Relaxed point defects in CBe2 (Fm-3m)

Each is one defect in a periodic cell, named by the atoms that it adds and removes. Nearby atoms may have rearranged, and its site needn't be the most stable one. Unless it was free, the lattice is the bulk crystal's, which may come from another functional.

One C vacancy (Be72C35, charge -4), loosely relaxed in r2SCAN+rVV10:
107
Lattice="0 -4.3185 8.637 8.637 0 4.3185 -4.3185 8.637 0" pbc="T T T"
Be 0.038 0.04 0.039
Be -1.068 3.246 1.115
Be -1.058 5.398 1.073
Be -3.19 7.655 1.132
C -0.067 2.263 2.25
C -2.163 4.349 2.187
C 2.175 4.309 2.166
C 0.025 6.453 2.169
C 2.267 -0.068 2.257
Be 1.064 1.067 2.981
Be 1.124 -1.068 3.245
Be -1.066 1.124 3.24
Be 3.248 1.064 3.229
Be 5.425 1.101 3.245
Be 1.062 3.236 3.222
Be 3.237 3.248 3.233
Be 1.096 5.383 3.244
Be 3.24 5.418 3.248
Be 1.122 7.555 3.244
Be -1.072 3.279 3.275
Be -3.24 5.41 3.274
Be -1.071 5.415 3.251
Be -1.031 7.563 3.273
C 0.01 0.02 4.3
C 4.369 0.01 4.349
C -2.162 2.18 4.344
C 2.187 2.186 4.317
C 6.445 2.227 4.328
C 0.012 4.341 4.345
C 4.321 4.359 4.338
C 2.137 6.441 4.327
C -2.136 6.48 4.351
Be 1.101 1.097 5.32
Be 1.08 -1.058 5.397
Be 3.268 -1.068 5.413
Be 5.449 -1.067 5.416
Be -1.069 1.095 5.396
Be 3.267 1.104 5.39
Be 5.457 1.094 5.413
Be 7.658 1.131 5.443
Be 1.096 3.249 5.388
Be -1.073 3.264 5.409
Be 3.253 3.271 5.4
Be 5.41 3.274 5.401
Be -1.063 5.397 5.415
Be 1.086 5.413 5.391
Be 3.248 5.445 5.415
Be 5.412 5.453 5.427
Be 3.299 7.621 5.422
Be -3.228 5.409 5.455
C 0.004 -2.099 6.439
C 4.349 -2.144 6.479
C 2.184 0.035 6.455
C 6.456 0.019 6.535
C 0.016 2.159 6.467
C 4.329 2.187 6.492
C -2.112 4.325 6.452
C 2.165 4.323 6.496
C 4.324 6.449 6.547
Be 1.088 1.077 7.54
Be 1.123 -3.19 7.65
Be -1.068 -1.078 7.562
Be 1.12 -1.075 7.56
Be 5.415 -1.054 7.57
Be 7.574 -1.058 7.555
Be 3.28 -1.046 7.561
Be -1.071 1.075 7.568
Be 3.25 1.1 7.557
Be 5.416 1.082 7.579
Be -1.09 3.25 7.568
Be 1.069 3.24 7.554
Be -3.228 3.295 7.616
Be 3.244 3.251 7.578
Be 5.406 3.25 7.584
Be -1.079 5.431 7.563
Be 1.08 5.412 7.568
Be 3.252 5.41 7.588
C 2.256 -2.063 8.561
C 0.017 -0.014 8.63
C 4.34 0.028 8.64
C -2.103 2.123 8.643
C 2.159 2.154 8.632
C -0.016 4.313 8.627
C 6.469 -2.153 8.65
C 4.317 4.317 8.674
Be 2.998 -3.253 9.697
Be 5.327 -3.248 9.723
Be 1.07 -1.323 9.694
Be 3.229 -1.088 9.693
Be 5.397 -1.077 9.735
Be 7.569 -1.066 9.71
Be 1.095 1.007 9.721
Be 3.25 1.063 9.726
Be 5.391 1.089 9.724
Be -1.077 3.238 9.75
Be 1.071 3.233 9.713
Be 3.234 3.236 9.754
Be 5.404 3.243 9.762
Be 3.219 5.41 9.76
C 4.318 -2.137 10.808
C 6.482 0.017 10.793
C 4.316 2.122 10.773
C 2.11 4.321 10.757
Be 7.606 -3.219 11.932
Be 5.397 -1.051 11.901
Be 5.407 1.121 11.889
Be 3.265 3.255 11.91

One C vacancy (Be72C35, charge -2), relaxed in r2SCAN+rVV10:
107
Lattice="0 -4.3185 8.637 8.637 0 4.3185 -4.3185 8.637 0" pbc="T T T"
Be 0.217 0.22 0.219
Be -1.072 3.246 1.096
Be -1.044 5.393 1.079
Be -3.181 7.462 1.133
C 2.209 -0.076 2.199
C -0.068 2.206 2.195
C -2.159 4.339 2.179
C 0.041 6.466 2.172
Be 1.061 1.065 3.021
Be 1.108 -1.069 3.245
Be -1.071 1.108 3.247
Be 3.228 1.064 3.219
Be 1.064 3.234 3.217
Be 3.234 3.244 3.233
Be -1.087 3.256 3.244
Be -1.059 5.408 3.246
Be 1.105 5.39 3.237
Be 5.405 1.103 3.25
Be -3.229 5.406 3.26
Be 3.258 5.424 3.262
Be -1.053 7.55 3.254
Be 1.119 7.568 3.257
C 0.002 0.017 4.3
C 4.338 0.008 4.335
C -2.163 2.176 4.344
C 2.169 2.175 4.304
C 6.429 2.218 4.329
C 0.03 4.34 4.318
C 4.319 4.347 4.337
C -2.138 6.478 4.339
C 2.193 6.505 4.337
Be 1.087 1.098 5.33
Be 3.255 -1.068 5.403
Be 5.429 -1.059 5.422
Be 1.08 -1.048 5.391
Be -1.07 1.095 5.399
Be 3.233 1.099 5.387
Be 5.372 1.095 5.416
Be 7.453 1.133 5.445
Be -1.062 3.264 5.397
Be 1.095 3.252 5.384
Be 3.243 3.261 5.397
Be 5.399 3.259 5.407
Be -3.222 5.415 5.387
Be -1.053 5.408 5.407
Be 1.106 5.427 5.409
Be 3.26 5.429 5.423
Be 5.417 5.386 5.423
Be 3.295 7.614 5.484
C 0.007 -2.102 6.43
C -2.099 4.328 6.443
C 4.347 -2.145 6.477
C 2.174 0.03 6.46
C 6.435 0.019 6.536
C 0.018 2.164 6.47
C 4.318 2.18 6.491
C 2.167 4.326 6.489
C 4.329 6.441 6.54
Be 1.129 -3.184 7.459
Be 3.248 -1.063 7.544
Be 1.09 1.08 7.544
Be -1.078 -1.056 7.558
Be 1.102 -1.07 7.555
Be 5.398 -1.057 7.577
Be 7.559 -1.068 7.582
Be -1.064 1.075 7.569
Be 3.243 1.093 7.563
Be 5.403 1.09 7.587
Be -1.048 3.243 7.561
Be 1.087 3.244 7.56
Be 3.248 3.248 7.576
Be 5.403 3.248 7.579
Be -3.154 3.296 7.618
Be -1.066 5.423 7.564
Be 1.087 5.41 7.571
Be 3.253 5.4 7.583
C 2.205 -2.116 8.563
C 0.017 -0.014 8.632
C -2.098 2.117 8.65
C 2.171 2.163 8.649
C 0.005 4.315 8.641
C 6.469 -2.153 8.651
C 4.315 0.024 8.659
C 4.326 4.32 8.663
Be 3.035 -3.255 9.697
Be 5.348 -3.233 9.731
Be 1.064 -1.293 9.69
Be 3.223 -1.089 9.698
Be 5.388 -1.073 9.736
Be 7.563 -1.063 9.709
Be 1.098 1.019 9.721
Be 3.245 1.07 9.734
Be 5.406 1.104 9.745
Be -1.059 3.24 9.741
Be 1.093 3.228 9.726
Be 3.234 5.419 9.748
Be 3.254 3.251 9.755
Be 5.418 3.257 9.752
C 4.307 -2.151 10.8
C 2.176 0.002 10.804
C 6.478 0.014 10.798
C 4.332 2.187 10.831
C 2.178 4.338 10.823
Be 7.603 -3.16 11.929
Be 5.383 -1.059 11.897
Be 5.419 1.107 11.901
Be 3.29 3.277 11.932

One C vacancy (Be72C35, charge -3, atomic moments summing to 0.7 μB), relaxed in r2SCAN+rVV10:
107
Lattice="0 -4.3185 8.637 8.637 0 4.3185 -4.3185 8.637 0" pbc="T T T"
Be 0.085 0.088 0.086
Be -1.066 3.247 1.108
Be -1.05 5.397 1.077
Be -3.188 7.555 1.129
C 2.241 -0.073 2.233
C -0.068 2.239 2.228
C -2.161 4.345 2.184
C 2.176 4.315 2.167
C 0.034 6.46 2.171
Be 1.064 1.068 3
Be 1.117 -1.066 3.247
Be -1.066 1.119 3.244
Be 3.238 1.061 3.224
Be 5.412 1.102 3.248
Be 1.061 3.235 3.22
Be 3.235 3.245 3.232
Be -1.064 5.413 3.249
Be 1.102 5.389 3.242
Be -1.077 3.269 3.261
Be -3.235 5.41 3.268
Be 3.25 5.418 3.255
Be -1.042 7.558 3.265
Be 1.117 7.563 3.251
C 0.006 0.019 4.302
C 4.355 0.01 4.346
C -2.162 2.18 4.344
C 2.179 2.181 4.311
C 6.438 2.222 4.33
C 0.022 4.342 4.334
C 4.322 4.353 4.338
C -2.137 6.479 4.346
C 2.162 6.472 4.333
Be 1.095 1.099 5.325
Be 1.081 -1.052 5.395
Be 3.261 -1.068 5.41
Be 5.436 -1.062 5.421
Be -1.069 1.096 5.398
Be 3.25 1.101 5.389
Be 5.416 1.096 5.417
Be 7.552 1.131 5.443
Be -1.067 3.265 5.405
Be 1.096 3.251 5.387
Be 3.249 3.265 5.398
Be 5.406 3.269 5.405
Be -3.224 5.414 5.421
Be -1.056 5.404 5.412
Be 1.095 5.42 5.4
Be 3.255 5.435 5.42
Be 5.416 5.421 5.427
Be 3.286 7.606 5.454
C 0.007 -2.101 6.438
C -2.106 4.329 6.448
C 4.348 -2.144 6.479
C 2.179 0.033 6.458
C 6.448 0.02 6.537
C 0.017 2.162 6.47
C 4.325 2.183 6.491
C 2.168 4.326 6.492
C 4.327 6.449 6.543
Be 1.09 1.08 7.543
Be 1.124 -3.189 7.552
Be -1.071 -1.066 7.562
Be 1.113 -1.072 7.561
Be 3.266 -1.053 7.555
Be 5.407 -1.055 7.575
Be 7.568 -1.062 7.571
Be -1.066 1.076 7.57
Be 3.247 1.097 7.561
Be 5.411 1.087 7.585
Be -1.068 3.248 7.564
Be 1.079 3.243 7.556
Be 3.247 3.25 7.576
Be 5.405 3.25 7.58
Be -3.187 3.284 7.605
Be -1.072 5.429 7.566
Be 1.084 5.411 7.569
Be 3.254 5.406 7.585
C 2.236 -2.085 8.561
C 0.018 -0.013 8.632
C -2.1 2.122 8.648
C 2.165 2.16 8.641
C -0.004 4.314 8.633
C 6.47 -2.153 8.651
C 4.331 0.028 8.65
C 4.322 4.319 8.669
Be 3.014 -3.253 9.699
Be 5.336 -3.241 9.728
Be 1.07 -1.308 9.695
Be 3.227 -1.088 9.693
Be 5.393 -1.075 9.736
Be 7.568 -1.065 9.712
Be 1.098 1.013 9.722
Be 3.249 1.069 9.731
Be 5.4 1.097 9.734
Be -1.068 3.243 9.747
Be 1.083 3.232 9.721
Be 3.245 3.244 9.752
Be 5.411 3.25 9.754
Be 3.228 5.415 9.751
C 4.312 -2.143 10.806
C 6.481 0.016 10.797
C 4.324 2.152 10.799
C 2.142 4.33 10.788
Be 7.594 -3.187 11.919
Be 5.39 -1.056 11.899
Be 5.414 1.112 11.895
Be 3.269 3.257 11.911

One interstitial C atom (Be72C37, charge +2), loosely relaxed in r2SCAN+rVV10:
109
Lattice="0 -4.3185 8.637 8.637 0 4.3185 -4.3185 8.637 0" pbc="T T T"
Be 1.073 1.104 1.078
Be -1.094 3.26 1.112
Be -1.092 5.417 1.117
Be -3.25 7.59 1.092
C 2.148 0.019 2.158
C -0.006 2.183 2.157
C -2.162 4.344 2.163
C 2.146 4.332 2.156
C -0.005 6.49 2.156
Be 1.082 -1.058 3.238
Be 5.392 1.027 3.232
Be -1.085 1.097 3.204
Be 1.077 1.101 3.233
Be 3.219 1.08 3.24
Be -1.077 3.276 3.237
Be 1.063 3.256 3.24
Be 3.196 3.251 3.227
Be -1.082 5.426 3.25
Be 1.066 5.411 3.238
Be 3.203 5.401 3.229
Be 1.072 7.547 3.231
Be -1.084 7.573 3.24
Be -3.238 5.427 3.25
C -0.008 0.025 4.328
C 4.321 0.007 4.312
C 6.476 2.142 4.338
C -2.155 2.215 4.294
C 2.161 2.178 4.316
C 0 4.35 4.319
C 4.331 4.33 4.302
C -2.16 6.505 4.32
C 2.162 6.489 4.312
Be -0.953 1.27 5.293
Be 3.256 -1.054 5.393
Be 5.403 -1.069 5.381
Be 1.117 -1.045 5.402
Be 1.124 1.106 5.404
Be 3.258 1.1 5.392
Be 5.398 1.081 5.394
Be 7.563 1.085 5.395
Be -1.07 3.331 5.399
Be 1.102 3.276 5.39
Be 3.245 3.256 5.398
Be 5.407 3.26 5.429
Be -3.224 5.432 5.394
Be -1.069 5.447 5.401
Be 1.086 5.42 5.391
Be 3.239 5.412 5.393
Be 5.406 5.417 5.432
Be 3.24 7.566 5.381
C 0.018 -2.161 6.474
C 4.327 -2.134 6.476
C 2.175 0.024 6.475
C 6.484 0.013 6.469
C 0.043 2.225 6.475
C 4.327 2.174 6.474
C 2.172 4.336 6.473
C -2.152 4.358 6.48
C 4.319 6.496 6.475
Be 5.413 -1.06 7.513
Be 7.553 -1.061 7.519
Be 1.116 -1.048 7.547
Be 1.128 1.101 7.547
Be 5.416 1.097 7.518
Be 1.084 5.408 7.539
Be 3.25 5.403 7.539
Be 1.093 -3.207 7.563
Be 3.255 -1.053 7.552
Be 3.256 1.099 7.554
Be -3.238 3.313 7.559
Be -1.07 3.328 7.56
Be 1.101 3.268 7.555
Be 3.248 3.252 7.554
Be 5.394 3.272 7.556
Be -1.071 5.444 7.557
Be -0.978 -1.205 7.662
Be -0.953 1.268 7.668
C 0 -4.298 8.632
C 6.483 -2.171 8.608
C 2.157 -2.13 8.632
C -0.016 0.023 8.619
C 4.337 0.015 8.649
C 2.164 2.168 8.636
C 0.001 4.338 8.635
C 4.32 4.337 8.637
C -2.162 2.211 8.66
Be 5.275 -1.229 9.601
Be 7.654 -1.198 9.605
Be 5.3 1.242 9.606
Be 5.392 -3.29 9.71
Be 3.22 -3.23 9.714
Be 1.065 -1.061 9.715
Be 3.192 -1.062 9.721
Be 1.066 1.091 9.717
Be 3.205 1.086 9.722
Be 1.074 3.231 9.712
Be 3.229 3.244 9.706
Be -1.082 3.266 9.73
Be 5.405 3.316 9.721
Be 3.24 5.363 9.709
C 4.277 -2.185 10.793
C 6.436 -0.605 10.792
C 6.525 0.644 10.796
C 4.304 2.198 10.794
C 2.156 4.317 10.789
Be 7.554 -3.277 11.866
Be 3.227 3.242 11.875
Be 5.275 -1.232 11.975
Be 5.305 1.235 11.983

One interstitial C atom (Be72C37, charge -2), loosely relaxed in r2SCAN+rVV10:
109
Lattice="0 -4.3185 8.637 8.637 0 4.3185 -4.3185 8.637 0" pbc="T T T"
C 0.549 -0.012 0.498
Be -1.064 3.207 1.091
Be -1.066 5.36 1.093
Be 1.25 1.189 1.262
Be -3.075 7.425 1.261
C 0.04 2.214 2.204
C -2.144 4.294 2.184
C 2.169 4.313 2.167
C 0.008 6.457 2.17
C 2.288 -0.008 2.289
Be -1.043 1.079 3.189
Be 5.38 1.081 3.234
Be 3.248 3.228 3.246
Be 1.081 5.383 3.248
Be 3.239 5.357 3.242
Be 1.056 7.559 3.234
Be 1.107 -1.087 3.301
Be 1.107 1.073 3.296
Be 3.278 1.059 3.284
Be -1.054 3.239 3.256
Be 1.086 3.249 3.253
Be -3.23 5.364 3.279
Be -1.081 5.388 3.256
Be -1.043 7.562 3.289
C 0.018 0.012 4.309
C -2.15 2.154 4.326
C 2.18 2.162 4.346
C 6.456 2.227 4.301
C -0.01 4.312 4.348
C 4.312 4.319 4.327
C 2.13 6.413 4.306
C 4.368 -0.001 4.357
C -2.144 6.465 4.354
Be 3.346 7.617 5.247
Be 7.687 1.014 5.261
Be 1.079 -1.073 5.418
Be 3.266 -1.088 5.428
Be 5.464 -1.083 5.396
Be -1.078 1.087 5.389
Be 1.095 1.079 5.416
Be 3.277 1.075 5.422
Be 5.473 1.077 5.395
Be -1.097 3.234 5.413
Be 1.08 3.237 5.411
Be 3.246 3.243 5.404
Be 5.407 3.237 5.391
Be 5.409 5.348 5.418
Be -1.087 5.396 5.428
Be 1.073 5.386 5.385
Be 3.245 5.415 5.399
Be -3.251 5.394 5.475
C -0.016 -2.097 6.442
C 2.177 0 6.484
C 6.528 -0.001 6.456
C 0.001 2.152 6.483
C 4.337 2.156 6.488
C -2.19 4.311 6.515
C 2.161 4.31 6.486
C 4.355 6.406 6.529
C 0.01 6.473 6.486
Be 5.425 -1.087 7.544
Be 7.589 -1.085 7.496
Be 1.062 3.234 7.549
Be 1.072 5.397 7.543
Be 1.094 -1.105 7.571
Be 3.265 -1.076 7.586
Be -1.07 -1.041 7.553
Be -1.069 1.071 7.58
Be 1.092 1.067 7.567
Be 3.258 1.072 7.56
Be 5.435 1.075 7.558
Be -1.134 3.232 7.576
Be 3.243 3.23 7.554
Be 5.416 3.222 7.582
Be -1.125 5.391 7.576
Be 3.26 5.382 7.552
Be 0.99 -3.308 7.723
Be -3.348 3.295 7.709
C 6.482 -2.157 8.617
C 0.026 -0.01 8.644
C 4.348 -0.003 8.623
C 2.158 2.147 8.625
C -0.03 4.31 8.615
C 2.208 -2.104 8.664
C -2.118 2.082 8.67
C 4.32 4.297 8.661
Be 3.282 -3.251 9.736
Be 5.382 -3.254 9.682
Be 3.257 -1.074 9.722
Be 5.42 -1.079 9.715
Be 7.569 -1.055 9.691
Be 1.099 -1.049 9.729
Be 1.091 1.08 9.725
Be 3.252 1.059 9.718
Be 5.392 1.07 9.715
Be -1.043 3.228 9.738
Be 3.231 3.235 9.674
Be 1.06 3.251 9.687
Be 3.233 5.397 9.669
Be 5.381 3.229 9.782
C 2.052 4.317 10.684
C 4.33 -2.148 10.8
C 6.483 0.014 10.787
C 4.298 2.094 10.766
Be 7.412 -3.119 11.71
Be 3.088 3.119 11.708
Be 5.404 -1.051 11.878
Be 5.403 1.102 11.88
C 3.789 4.316 12.474

One interstitial C atom (Be72C37, charge -4), loosely relaxed in r2SCAN+rVV10:
109
Lattice="0 -4.3185 8.637 8.637 0 4.3185 -4.3185 8.637 0" pbc="T T T"
C -0.013 0.021 0.018
Be 1.083 1.081 1.07
Be -1.073 3.242 1.074
Be -1.088 5.414 1.084
Be -3.233 7.555 1.1
C 0.02 2.153 2.142
C 2.163 0.028 2.167
C -2.158 4.319 2.155
C 2.151 4.298 2.161
C 0.032 6.488 2.171
Be 1.08 -1.081 3.225
Be -1.083 1.083 3.213
Be 1.079 1.082 3.234
Be 3.227 1.097 3.22
Be 5.395 1.083 3.238
Be -1.085 3.224 3.215
Be 1.074 3.238 3.23
Be 3.239 3.243 3.234
Be -3.243 5.395 3.238
Be -1.069 5.397 3.234
Be 1.092 5.405 3.239
Be 3.216 5.409 3.238
Be -1.08 7.565 3.226
Be 1.088 7.554 3.24
C 0.015 -0.022 4.296
C 4.319 -0.001 4.316
C 6.469 2.14 4.348
C 2.172 2.158 4.291
C 0.021 4.338 4.296
C 4.301 4.299 4.334
C -2.148 6.496 4.284
C 2.149 6.479 4.341
Be 1.077 -1.08 5.384
Be 3.245 -1.085 5.394
Be 5.412 -1.097 5.412
Be -1.133 1.146 5.445
Be 1.096 1.084 5.389
Be 3.233 1.081 5.392
Be 5.401 1.071 5.406
Be 7.559 1.081 5.407
Be 1.106 3.23 5.392
Be 3.229 3.232 5.392
Be 5.39 3.24 5.398
Be -3.223 5.405 5.405
Be -1.076 5.418 5.397
Be 1.082 5.393 5.398
Be 3.247 5.399 5.401
Be 5.406 5.414 5.415
Be 3.243 7.555 5.397
Be -1.128 3.178 5.454
C 0.245 2.159 6.448
C 0.002 -2.161 6.476
C 4.345 -2.142 6.472
C 2.174 -0.031 6.465
C 6.477 -0.029 6.466
C 4.289 2.149 6.461
C -2.159 2.153 6.473
C 2.17 4.339 6.47
C -2.139 4.567 6.471
C 4.301 6.483 6.489
Be 1.098 -3.221 7.542
Be -1.093 -1.093 7.545
Be -1.17 1.15 7.471
Be 1.088 1.091 7.536
Be 5.406 1.078 7.547
Be -3.18 3.167 7.503
Be -1.164 3.181 7.475
Be 1.09 3.228 7.535
Be 5.409 3.225 7.546
Be -1.077 5.418 7.546
Be 3.229 5.409 7.549
Be 1.076 -1.076 7.559
Be 3.243 -1.082 7.551
Be 5.394 -1.082 7.559
Be 7.557 -1.081 7.562
Be 3.239 1.073 7.561
Be 3.24 3.245 7.56
Be 1.085 5.392 7.561
C 6.49 2.145 8.386
C 6.472 -2.176 8.617
C 0.019 -0.018 8.65
C 4.302 -0.019 8.621
C 2.161 2.159 8.634
C 0.021 4.337 8.649
C 4.302 4.337 8.617
C 2.168 -2.143 8.651
C -2.168 2.176 8.881
Be 3.247 -3.237 9.71
Be 5.397 -3.239 9.718
Be 1.092 -1.091 9.719
Be 3.236 -1.075 9.708
Be 5.399 -1.105 9.724
Be 7.542 -1.102 9.727
Be 1.081 1.073 9.708
Be 3.232 1.09 9.734
Be -1.084 3.241 9.721
Be 1.082 3.244 9.708
Be 3.233 3.228 9.733
Be 3.246 5.393 9.71
Be 5.485 1.125 9.791
Be 5.49 3.158 9.797
C 4.294 -2.178 10.797
C 6.462 -0.257 10.798
C 4.076 2.161 10.82
C 2.146 4.349 10.804
Be 5.447 1.134 11.813
Be 7.563 -3.241 11.885
Be 5.397 -1.103 11.871
Be 3.225 3.234 11.88

One interstitial C atom (Be72C37, charge +1, atomic moments summing to 0.8 μB), loosely relaxed in r2SCAN+rVV10:
109
Lattice="0 -4.3185 8.637 8.637 0 4.3185 -4.3185 8.637 0" pbc="T T T"
Be 1.074 1.107 1.077
Be -1.09 3.256 1.107
Be -1.087 5.424 1.112
Be -3.239 7.594 1.094
C 2.147 0.025 2.168
C 0.001 2.183 2.155
C -2.16 4.354 2.154
C -0.001 6.492 2.161
Be 1.073 -1.052 3.24
Be 5.388 1.023 3.239
Be -1.086 1.102 3.201
Be 1.076 1.103 3.235
Be 3.217 1.082 3.24
Be -1.079 3.282 3.228
Be 1.074 3.255 3.237
Be 3.222 3.25 3.226
Be -3.24 5.43 3.247
Be -1.079 5.427 3.246
Be 1.08 5.411 3.238
Be 3.236 5.4 3.227
Be 1.074 7.545 3.233
Be -1.086 7.575 3.244
C -0.023 0.027 4.326
C 4.315 0.002 4.318
C -2.151 2.245 4.258
C 2.161 2.178 4.316
C 4.344 4.329 4.305
C 0.006 4.354 4.313
C -2.167 6.506 4.319
C 2.17 6.487 4.312
C 6.473 2.111 4.373
Be -1.003 1.279 5.283
Be 3.241 -1.055 5.394
Be 5.4 -1.071 5.385
Be 1.085 -1.043 5.405
Be 1.099 1.106 5.405
Be 3.247 1.102 5.394
Be 5.4 1.074 5.403
Be 7.555 1.079 5.4
Be -1.067 3.333 5.392
Be 1.104 3.275 5.391
Be 3.245 3.253 5.396
Be 5.408 3.254 5.43
Be -3.232 5.432 5.394
Be -1.072 5.449 5.398
Be 1.089 5.418 5.388
Be 3.249 5.408 5.391
Be 5.411 5.426 5.43
Be 3.243 7.563 5.385
C 0.003 -2.163 6.474
C 4.322 -2.136 6.471
C 2.162 0.023 6.476
C 6.481 0.003 6.477
C 0.04 2.234 6.471
C 4.32 2.173 6.476
C 2.174 4.331 6.464
C -2.152 4.36 6.476
C 4.32 6.497 6.475
Be 5.408 -1.067 7.519
Be 7.548 -1.069 7.52
Be 1.082 -1.046 7.547
Be 1.101 1.1 7.547
Be 5.411 1.101 7.524
Be 1.099 3.267 7.548
Be 1.092 5.404 7.535
Be 3.241 5.4 7.538
Be 1.088 -3.205 7.558
Be 3.247 -1.051 7.553
Be 3.249 1.097 7.556
Be 3.247 3.249 7.555
Be -3.233 3.31 7.563
Be -1.069 3.329 7.565
Be 5.404 3.278 7.55
Be -1.071 5.446 7.557
Be -1.055 -1.199 7.655
Be -1.012 1.273 7.661
C 0.002 -4.298 8.635
C 6.479 -2.204 8.581
C 2.158 -2.128 8.632
C -0.026 0.024 8.623
C 4.347 0.014 8.646
C 2.164 2.166 8.637
C 0.001 4.338 8.634
C 4.32 4.336 8.634
C -2.158 2.243 8.687
Be 5.333 -1.235 9.607
Be 7.592 -1.192 9.607
Be 5.376 1.237 9.614
Be 5.39 -3.291 9.704
Be 3.222 -3.229 9.72
Be 1.072 -1.059 9.713
Be 3.221 -1.062 9.721
Be 1.075 1.089 9.715
Be 3.239 1.084 9.721
Be 1.074 3.229 9.712
Be 3.233 3.243 9.71
Be -1.089 3.271 9.734
Be 5.406 3.312 9.711
Be 3.236 5.365 9.706
C 4.281 -2.196 10.798
C 6.41 -0.626 10.796
C 2.159 0.015 10.792
C 6.548 0.663 10.792
C 4.318 2.201 10.794
C 2.155 4.315 10.792
Be 7.552 -3.274 11.876
Be 3.234 3.243 11.874
Be 5.324 -1.242 11.986
Be 5.366 1.23 11.98

One interstitial C atom (Be72C37, charge -1, atomic moments summing to 0.5 μB), loosely relaxed in r2SCAN+rVV10:
109
Lattice="0 -4.3185 8.637 8.637 0 4.3185 -4.3185 8.637 0" pbc="T T T"
C 0.527 -0.006 0.484
Be -1.067 3.226 1.089
Be -1.065 5.375 1.093
Be 1.257 1.197 1.253
Be -3.067 7.425 1.255
C 0.032 2.199 2.196
C -2.147 4.299 2.177
C 2.169 4.314 2.167
C 0.008 6.46 2.169
C 2.279 -0.008 2.28
Be -1.049 1.077 3.208
Be 5.372 1.076 3.231
Be 3.246 3.224 3.245
Be 1.08 5.384 3.248
Be 3.24 5.355 3.243
Be 1.047 7.557 3.233
Be 1.106 -1.085 3.303
Be 1.107 1.07 3.299
Be 3.273 1.059 3.284
Be -1.061 3.236 3.255
Be 1.084 3.243 3.253
Be -3.23 5.372 3.269
Be -1.08 5.389 3.253
Be -1.047 7.56 3.288
C 0.017 0.007 4.318
C -2.149 2.154 4.326
C 2.177 2.159 4.344
C 6.459 2.21 4.308
C -0.006 4.311 4.34
C 4.317 4.314 4.326
C 2.132 6.423 4.31
C 4.362 -0.003 4.355
C -2.146 6.465 4.351
Be 7.653 1.068 5.307
Be 3.328 7.563 5.3
Be 1.083 -1.076 5.42
Be 3.263 -1.088 5.427
Be 5.45 -1.083 5.398
Be -1.075 1.084 5.395
Be 1.094 1.079 5.419
Be 3.27 1.072 5.423
Be 5.455 1.074 5.399
Be -1.09 3.233 5.411
Be 1.082 3.237 5.409
Be 3.245 3.234 5.403
Be 5.404 3.23 5.395
Be 5.407 5.35 5.412
Be -1.084 5.396 5.422
Be 1.074 5.388 5.388
Be 3.243 5.397 5.398
Be -3.246 5.394 5.453
C -0.008 -2.114 6.454
C 2.174 -0.002 6.488
C 6.528 -0.002 6.457
C 0.003 2.155 6.484
C 4.335 2.154 6.487
C -2.19 4.311 6.514
C 2.164 4.311 6.483
C 4.346 6.423 6.516
C 0.01 6.473 6.485
Be 5.422 -1.087 7.548
Be 7.584 -1.085 7.517
Be 1.068 3.237 7.548
Be 1.075 5.397 7.544
Be 1.095 -1.088 7.573
Be 3.264 -1.079 7.583
Be -1.068 -1.041 7.559
Be -1.066 1.078 7.576
Be 1.093 1.075 7.568
Be 3.256 1.072 7.562
Be 5.428 1.076 7.56
Be -1.116 3.235 7.572
Be 3.244 3.23 7.551
Be 5.413 3.224 7.575
Be -1.112 5.392 7.573
Be 3.255 5.385 7.551
Be 1.01 -3.254 7.67
Be -3.315 3.241 7.664
C 6.484 -2.157 8.62
C 0.022 -0.005 8.645
C 4.345 -0.002 8.631
C 2.161 2.149 8.627
C -0.023 4.312 8.616
C 2.206 -2.114 8.661
C -2.121 2.099 8.662
C 4.321 4.302 8.653
Be 5.386 -3.252 9.683
Be 3.291 -3.249 9.738
Be 3.258 -1.075 9.723
Be 5.418 -1.081 9.717
Be 7.568 -1.063 9.702
Be 1.098 -1.046 9.728
Be 1.093 1.085 9.726
Be 3.254 1.066 9.718
Be 5.399 1.073 9.716
Be -1.033 3.233 9.739
Be 1.066 3.25 9.687
Be 3.231 3.238 9.672
Be 3.233 5.394 9.667
Be 5.388 3.232 9.763
C 2.059 4.317 10.691
C 4.33 -2.151 10.802
C 6.485 0.01 10.794
C 4.307 2.11 10.775
Be 7.405 -3.116 11.715
Be 3.081 3.111 11.718
Be 5.403 -1.066 11.878
Be 5.405 1.083 11.881
C 3.811 4.315 12.487
